Relaxed structures: Fdd2 Ag2O3(010) on I41/a SrZnF4(001)

3 cells of Ag2O3(010) on 2 of SrZnF4(001), with [103] along [110]; the film is strained by +3.6% and −0.1% in the plane and −1.5% along its normal. The learned potential PET-MAD placed the film on the substrate, for up to three pairs of terminations. DFT then relaxed up to 6 Å on each side of the interface, with the rest of the substrate held and the rest of the film rigid, and the same atoms of each slab alone.

The interface (42 Ag, 56 F, 63 O, 14 Sr and 14 Zn atoms), relaxed in r2SCAN+rVV10:
189
Lattice="5.4266 5.4266 0 -5.4266 5.4266 0 0 0 56" pbc="T T F"
F -1.057 1.279 7.199
F 1.059 4.148 7.2
F -1.057 6.706 7.199
F 1.059 9.575 7.2
Zn -0.002 5.426 8.098
Zn 5.425 5.426 8.098
Sr 2.713 2.712 8.153
Sr 2.713 8.139 8.153
F -1.367 4.487 9.105
F 4.059 4.487 9.105
F -4.049 6.354 9.097
F 1.378 6.354 9.097
F -1.389 1.826 10.066
F 1.401 3.589 10.071
F -1.389 7.252 10.066
F 1.401 9.016 10.071
Zn 0 2.714 11.042
Sr -2.714 5.425 11.027
Sr 2.713 5.425 11.027
Zn 0 8.14 11.042
F 0.899 1.335 12.028
F -0.897 4.092 12.029
F 0.899 6.761 12.028
F -0.897 9.519 12.029
F -3.623 4.079 12.929
F 1.803 4.079 12.929
F -1.803 6.774 12.929
F 3.623 6.774 12.929
Sr 0 0 13.931
Zn -2.713 2.713 13.931
Zn 2.713 2.713 13.931
Sr 0 5.427 13.931
F 1.348 1.803 14.934
F -1.348 3.623 14.934
F 1.348 7.23 14.934
F -1.348 9.05 14.934
F -4.079 4.517 15.816
F 1.348 4.517 15.816
F -1.348 6.337 15.816
F 4.079 6.337 15.816
Sr 0 2.713 16.819
Zn -2.713 5.427 16.819
Zn 2.713 5.427 16.819
Sr 0 8.14 16.819
F -1.803 4.061 17.821
F 3.623 4.061 17.821
F -3.623 6.792 17.821
F 1.803 6.792 17.821
F -0.91 1.366 18.704
F 0.91 4.061 18.704
F -0.91 6.792 18.704
F 0.91 9.488 18.704
Zn 0 0 19.706
Sr -2.713 2.713 19.706
Sr 2.713 2.713 19.706
Zn 0 5.427 19.706
F -1.366 4.517 20.709
F 4.061 4.517 20.709
F -4.061 6.337 20.709
F 1.366 6.337 20.709
F 1.214 3.655 21.42
F 1.205 9.091 21.459
F -1.498 1.934 21.746
F -1.465 7.282 21.781
Sr 2.717 5.354 22.549
Sr -2.826 5.367 22.587
Zn 0.007 2.811 22.691
Zn 0.033 8.164 22.658
F 0.484 1.053 23.451
F 0.894 6.618 23.482
F -1.126 4.031 23.755
F -1.233 9.169 23.841
F 1.541 3.655 23.94
F 1.394 9.151 24.108
F 3.328 6.355 24.828
F -2.662 6.411 24.927
Zn 2.771 2.902 25.207
Zn 1.82 7.468 25.195
Sr 0.106 10.728 25.558
F 0.021 7.271 25.783
Sr -0.788 5.014 26.001
F 1.05 3.379 26.372
F -2.796 3.49 26.35
F -1.536 9.188 26.519
O -0.072 1.193 27.64
O 1.851 6.516 27.649
O -1.939 6.574 27.67
Ag -0.674 8.035 28.115
Ag -2.371 2.554 28.156
Ag 1.245 2.553 28.234
O 0.597 9.507 28.408
O -1.129 4.076 28.498
O 2.491 3.956 28.813
Ag 4.909 5.496 29.216
Ag -2.323 5.482 29.265
Ag 1.336 5.487 29.271
O -0.017 7.01 29.712
O -3.713 6.914 29.842
O 3.577 6.971 29.791
O -2.75 4.25 30.823
O 0.838 4.269 30.842
O -0.918 9.705 30.806
Ag -1.383 2.791 31.306
Ag 2.222 2.787 31.314
Ag 0.428 8.23 31.275
O -0.173 1.368 31.909
O -1.979 6.787 31.892
O 1.623 6.788 31.87
Ag -3.186 5.346 32.474
Ag 4.051 5.349 32.468
Ag 0.416 5.358 32.473
O -0.94 3.874 32.931
O 2.677 3.874 32.931
O 0.868 9.301 32.931
O -3.654 6.587 34.022
O -0.036 6.587 34.022
O 3.582 6.587 34.022
Ag -0.459 2.643 34.465
Ag -2.268 8.07 34.465
Ag 1.35 8.07 34.465
O -2.868 4.093 35.067
O 0.75 4.093 35.067
O -1.059 9.52 35.067
Ag -4.094 5.518 35.669
Ag -0.476 5.518 35.669
Ag 3.142 5.518 35.669
O -0.06 1.551 36.113
O -1.869 6.977 36.113
O 1.749 6.977 36.113
O -0.966 4.263 37.197
O 2.652 4.263 37.197
O 0.843 9.69 37.197
Ag 0.427 2.805 37.641
Ag -1.382 8.232 37.641
Ag 2.236 8.232 37.641
O -3.774 6.81 38.245
O -0.156 6.81 38.245
O 3.461 6.81 38.245
Ag -4.983 5.358 38.842
Ag -1.365 5.358 38.842
Ag 2.252 5.358 38.842
O -2.749 3.874 39.286
O 0.868 3.874 39.286
O -0.94 9.301 39.286
O -0.036 1.16 40.377
O -1.845 6.587 40.377
O 1.773 6.587 40.377
Ag -2.268 2.643 40.821
Ag 1.35 2.643 40.821
Ag -0.459 8.07 40.821
O -1.059 4.093 41.422
O 2.559 4.093 41.422
O 0.75 9.52 41.422
Ag -2.285 5.518 42.025
Ag 1.333 5.518 42.025
Ag 4.951 5.518 42.025
O -3.678 6.977 42.468
O -0.06 6.977 42.468
O 3.558 6.977 42.468
O -2.775 4.263 43.552
O 0.843 4.263 43.552
O -0.966 9.69 43.552
Ag -1.386 2.801 44.008
Ag 2.232 2.801 44.008
Ag 0.423 8.228 44.008
O -0.187 1.352 44.593
O -1.996 6.779 44.593
O 1.621 6.779 44.593
Ag -3.215 5.343 45.2
Ag 0.402 5.343 45.2
Ag 4.02 5.343 45.2
O -0.959 3.866 45.68
O 2.659 3.866 45.68
O 0.85 9.293 45.68
O -3.755 6.587 46.685
O -0.137 6.587 46.685
O 3.481 6.587 46.685
Ag -0.561 2.573 47.245
Ag -2.37 8 47.245
Ag 1.247 8 47.245
O -3.044 4.046 48.05
O 0.574 4.046 48.05
O -1.235 9.473 48.05
Ag -4.449 5.417 48.285
Ag -0.831 5.417 48.285
Ag 2.786 5.417 48.285
O -0.312 1.369 48.779
O -2.121 6.795 48.779
O 1.497 6.795 48.779

The strained slab of Fdd2 Ag2O3(010) alone (42 Ag and 63 O atoms), relaxed in r2SCAN+rVV10:
105
Lattice="5.4266 5.4266 0 -5.4266 5.4266 0 0 0 34.56" pbc="T T F"
O -0.294 1.343 6.789
O -2.083 6.757 6.784
O 1.548 6.755 6.78
Ag -2.565 2.678 7.273
Ag 1.025 2.691 7.29
Ag -0.784 8.119 7.291
O -1.22 4.085 7.539
O 2.392 4.079 7.554
O 0.565 9.522 7.555
Ag -2.389 5.545 8.293
Ag 1.231 5.55 8.293
Ag 4.833 5.554 8.301
O -3.756 6.942 8.891
O -0.136 6.947 8.89
O 3.469 6.946 8.904
O -2.771 4.27 9.866
O 0.846 4.271 9.865
O -0.965 9.699 9.869
Ag -1.433 2.789 10.375
Ag 2.187 2.789 10.37
Ag 0.378 8.218 10.37
O -0.212 1.37 10.971
O -2.021 6.796 10.967
O 1.595 6.797 10.967
Ag -3.219 5.348 11.527
Ag 0.398 5.348 11.526
Ag 4.016 5.348 11.53
O -0.965 3.875 11.991
O 2.653 3.875 11.991
O 0.844 9.302 11.991
O -3.678 6.587 13.081
O -0.06 6.587 13.081
O 3.557 6.587 13.081
Ag -0.483 2.644 13.525
Ag -2.292 8.071 13.525
Ag 1.326 8.071 13.525
O -2.892 4.094 14.126
O 0.725 4.094 14.126
O -1.084 9.52 14.126
Ag -4.118 5.518 14.729
Ag -0.5 5.518 14.729
Ag 3.117 5.518 14.729
O -0.084 1.551 15.172
O -1.893 6.978 15.172
O 1.724 6.978 15.172
O -0.99 4.264 16.256
O 2.627 4.264 16.256
O 0.818 9.691 16.256
Ag 0.402 2.806 16.701
Ag -1.406 8.233 16.701
Ag 2.211 8.233 16.701
O -3.799 6.811 17.305
O -0.181 6.811 17.305
O 3.437 6.81 17.305
Ag -5.008 5.359 17.902
Ag -1.39 5.359 17.902
Ag 2.228 5.359 17.902
O -2.774 3.875 18.346
O 0.844 3.875 18.346
O -0.965 9.302 18.346
O -0.06 1.161 19.437
O -1.869 6.587 19.437
O 1.748 6.587 19.437
Ag -2.292 2.644 19.881
Ag 1.326 2.644 19.881
Ag -0.483 8.071 19.881
O -1.084 4.094 20.482
O 2.534 4.094 20.482
O 0.725 9.52 20.482
Ag -2.309 5.518 21.085
Ag 1.308 5.518 21.085
Ag 4.926 5.518 21.085
O -3.702 6.978 21.528
O -0.084 6.978 21.528
O 3.533 6.978 21.528
O -2.799 4.264 22.612
O 0.818 4.264 22.612
O -0.99 9.691 22.612
Ag -1.41 2.802 23.068
Ag 2.208 2.802 23.068
Ag 0.399 8.229 23.068
O -0.212 1.353 23.653
O -2.021 6.78 23.653
O 1.597 6.78 23.653
Ag -3.24 5.344 24.259
Ag 0.378 5.344 24.259
Ag 3.996 5.344 24.259
O -0.984 3.867 24.74
O 2.634 3.867 24.74
O 0.825 9.294 24.74
O -3.779 6.588 25.745
O -0.162 6.588 25.745
O 3.456 6.588 25.745
Ag -0.586 2.574 26.305
Ag -2.395 8 26.305
Ag 1.223 8 26.305
O -3.069 4.047 27.11
O 0.549 4.047 27.11
O -1.26 9.474 27.11
Ag -4.474 5.418 27.345
Ag -0.856 5.418 27.345
Ag 2.762 5.418 27.345
O -0.337 1.37 27.839
O -2.145 6.796 27.839
O 1.472 6.796 27.839
